Relaxed structures: Fm-3m LiF(100) on P4/nmm LaCuOSe(102)

6 cells of LiF(100) on 1 of LaCuOSe(102), with [001] along [010]; the film is strained by +1.9% and +0.1% in the plane and −0.4% along its normal. The learned potential PET-MAD placed the film on the substrate, for up to three pairs of terminations. DFT then relaxed up to 6 Å on each side of the interface, with the rest of the substrate held and the rest of the film rigid, and the same atoms of each slab alone.

The interface (14 Cu, 54 F, 14 La, 54 Li, 14 O and 14 Se atoms), relaxed in r2SCAN+rVV10:
164
Lattice="4.0426 0 0 0 11.9122 0 0 0 50.4" pbc="T T F"
O 0 1.399 6.579
Se 4.042 9.895 6.937
Cu 0.002 7.51 7.096
La 2.017 0.488 7.327
La 4.041 3.62 7.255
Se 2.021 6.237 7.334
O 2.021 2.746 8.022
Cu 2.023 8.868 8.022
Cu 0.005 10.063 9.402
O 4.042 4.103 9.505
Se 0.002 0.611 9.961
La 4.042 6.408 10.128
La 2.019 3.207 10.376
Se 2.024 8.999 10.486
Cu 2.024 11.438 10.939
O 2.022 5.494 10.959
Cu 0 0.937 12.436
O 0 6.893 12.436
Se 0 3.389 12.923
La 0 9.172 13.082
La 2.021 5.986 13.275
Se 2.021 11.77 13.434
Cu 2.021 2.309 13.921
O 2.021 8.265 13.921
Cu 0 3.681 15.405
O 0 9.637 15.405
Se 0 6.133 15.892
La 0 0.004 16.051
La 2.021 8.729 16.244
Se 2.021 2.601 16.403
Cu 2.021 5.053 16.889
O 2.021 11.009 16.889
O 0 0.469 18.374
Cu 0 6.425 18.374
Se 0 8.876 18.86
La 0 2.748 19.02
La 2.021 11.473 19.213
Se 2.021 5.345 19.372
O 2.021 1.84 19.858
Cu 2.021 7.797 19.858
O 0.001 3.235 21.338
Cu 0.003 9.189 21.351
Se 4.042 11.632 21.772
La 0.002 5.508 21.957
La 2.022 2.315 22.177
Se 2.024 8.081 22.334
O 2.023 4.62 22.82
Cu 2.02 10.541 22.799
Cu 0.004 11.809 24.242
O 0.003 5.97 24.349
Se 0.003 2.466 24.913
La 0.003 8.246 24.971
La 2.023 5.109 25.113
Cu 2.024 1.232 25.233
Se 2.025 10.761 25.26
O 2.025 7.386 25.731
Li 2.03 7.556 27.707
F 2.031 5.338 27.773
F 0.008 7.494 27.836
Li 0.012 1.48 27.908
F 2.031 1.505 27.994
Li 2.032 11.41 27.98
Li 2.038 3.389 28.136
F 0.009 3.528 28.059
Li 0.01 5.464 28.117
F 2.031 9.445 28.115
F 0.009 11.44 28.081
Li 0.011 9.543 28.176
F 0.01 1.524 30.014
Li 2.031 1.468 29.998
Li 0.011 3.464 30.01
F 2.032 3.514 30.018
F 0.01 5.498 29.976
Li 2.031 5.494 30.028
F 2.031 7.412 29.961
Li 0.009 7.478 29.973
F 0.01 9.424 30.047
Li 2.031 9.431 30.013
F 2.031 11.438 30.034
Li 0.01 11.467 30.005
Li 0.01 1.504 31.99
F 2.032 1.514 31.992
F 0.011 3.505 31.987
Li 2.032 3.486 31.994
Li 0.01 5.483 31.995
F 2.032 5.478 31.985
F 0.01 7.451 31.981
Li 2.031 7.462 31.984
Li 0.01 9.448 31.995
F 2.032 9.433 31.992
F 0.01 11.435 31.997
Li 2.032 11.43 31.988
F 0.011 1.507 33.969
Li 2.032 1.507 33.969
Li 0.011 3.492 33.969
F 2.032 3.492 33.969
F 0.011 5.478 33.969
Li 2.032 5.478 33.969
Li 0.011 7.463 33.969
F 2.032 7.463 33.969
F 0.011 9.448 33.969
Li 2.032 9.448 33.969
Li 0.011 11.434 33.969
F 2.032 11.434 33.969
Li 0.011 1.507 35.944
F 2.032 1.507 35.944
F 0.011 3.492 35.944
Li 2.032 3.492 35.944
Li 0.011 5.478 35.944
F 2.032 5.478 35.944
F 0.011 7.463 35.944
Li 2.032 7.463 35.944
Li 0.011 9.448 35.944
F 2.032 9.448 35.944
F 0.011 11.434 35.944
Li 2.032 11.434 35.944
F 0.011 1.507 37.918
Li 2.032 1.507 37.918
Li 0.011 3.492 37.918
F 2.032 3.492 37.918
F 0.011 5.478 37.918
Li 2.032 5.478 37.918
Li 0.011 7.463 37.918
F 2.032 7.463 37.918
F 0.011 9.448 37.918
Li 2.032 9.448 37.918
Li 0.011 11.434 37.918
F 2.032 11.434 37.918
Li 0.011 1.507 39.893
F 2.032 1.507 39.893
F 0.011 3.492 39.893
Li 2.032 3.492 39.893
Li 0.011 5.478 39.893
F 2.032 5.478 39.893
F 0.011 7.463 39.893
Li 2.032 7.463 39.893
Li 0.011 9.448 39.893
F 2.032 9.448 39.893
F 0.011 11.434 39.893
Li 2.032 11.434 39.893
F 0.011 1.507 41.87
Li 2.039 1.508 41.882
Li 0.017 3.493 41.882
F 2.033 3.492 41.87
F 0.011 5.478 41.87
Li 2.039 5.479 41.882
Li 0.017 7.464 41.882
F 2.033 7.463 41.87
F 0.011 9.448 41.87
Li 2.039 9.45 41.882
Li 0.017 11.435 41.882
F 2.033 11.434 41.87
Li 0.014 1.505 43.805
Li 2.035 3.491 43.805
Li 0.014 5.476 43.805
Li 2.035 7.461 43.805
Li 0.014 9.447 43.805
Li 2.035 11.432 43.805
F 2.034 1.508 43.885
F 0.013 3.493 43.885
F 2.034 5.478 43.885
F 0.013 7.464 43.885
F 2.034 9.449 43.885
F 0.013 11.434 43.885

The strained slab of Fm-3m LiF(100) alone (54 F and 54 Li atoms), relaxed in r2SCAN+rVV10:
108
Lattice="4.0426 0 0 0 11.9122 0 0 0 30.24" pbc="T T F"
F 2.035 1.513 7.192
F 0.014 3.498 7.192
F 2.035 5.484 7.192
F 0.014 7.468 7.192
F 2.035 9.455 7.192
F 0.015 11.439 7.192
Li 0.016 1.51 7.252
Li 2.038 3.496 7.252
Li 0.016 5.481 7.251
Li 2.037 7.466 7.251
Li 0.017 9.455 7.252
Li 2.036 11.437 7.252
F 0.014 1.513 9.193
Li 2.035 1.511 9.181
Li 0.013 3.497 9.18
F 2.035 3.498 9.193
F 0.014 5.484 9.193
Li 2.034 5.485 9.181
Li 0.014 7.468 9.18
F 2.035 7.469 9.193
F 0.014 9.454 9.193
Li 2.034 9.452 9.181
Li 0.013 11.439 9.182
F 2.035 11.44 9.194
Li 0.013 1.513 11.17
F 2.035 1.513 11.169
F 0.013 3.498 11.169
Li 2.034 3.498 11.169
Li 0.013 5.483 11.169
F 2.035 5.484 11.169
F 0.013 7.469 11.169
Li 2.034 7.469 11.17
Li 0.012 9.454 11.169
F 2.035 9.455 11.169
F 0.013 11.44 11.169
Li 2.034 11.439 11.169
F 0.012 1.514 13.148
Li 2.034 1.514 13.148
Li 0.012 3.499 13.148
F 2.034 3.499 13.148
F 0.012 5.484 13.148
Li 2.034 5.484 13.148
Li 0.012 7.47 13.148
F 2.034 7.47 13.148
F 0.012 9.455 13.148
Li 2.034 9.455 13.148
Li 0.012 11.441 13.148
F 2.034 11.441 13.148
Li 0.012 1.514 15.122
F 2.034 1.514 15.122
F 0.012 3.499 15.122
Li 2.034 3.499 15.122
Li 0.012 5.484 15.122
F 2.034 5.484 15.122
F 0.012 7.47 15.122
Li 2.034 7.47 15.122
Li 0.012 9.455 15.122
F 2.034 9.455 15.122
F 0.012 11.441 15.122
Li 2.034 11.441 15.122
F 0.012 1.514 17.097
Li 2.034 1.514 17.097
Li 0.012 3.499 17.097
F 2.034 3.499 17.097
F 0.012 5.484 17.097
Li 2.034 5.484 17.097
Li 0.012 7.47 17.097
F 2.034 7.47 17.097
F 0.012 9.455 17.097
Li 2.034 9.455 17.097
Li 0.012 11.441 17.097
F 2.034 11.441 17.097
Li 0.012 1.514 19.072
F 2.034 1.514 19.072
F 0.012 3.499 19.072
Li 2.034 3.499 19.072
Li 0.012 5.484 19.072
F 2.034 5.484 19.072
F 0.012 7.47 19.072
Li 2.034 7.47 19.072
Li 0.012 9.455 19.072
F 2.034 9.455 19.072
F 0.012 11.441 19.072
Li 2.034 11.441 19.072
F 0.013 1.514 21.049
F 2.034 3.499 21.049
F 0.013 5.484 21.049
F 2.034 7.47 21.049
F 0.013 9.455 21.049
F 2.034 11.441 21.049
Li 2.04 1.515 21.06
Li 0.019 3.5 21.06
Li 2.04 5.486 21.06
Li 0.019 7.471 21.06
Li 2.04 9.456 21.06
Li 0.019 11.442 21.06
Li 0.015 1.512 22.983
Li 2.037 3.497 22.983
Li 0.015 5.483 22.983
Li 2.037 7.468 22.983
Li 0.015 9.454 22.983
Li 2.037 11.439 22.983
F 2.036 1.514 23.064
F 0.015 3.5 23.064
F 2.036 5.485 23.064
F 0.015 7.471 23.064
F 2.036 9.456 23.064
F 0.015 11.441 23.064
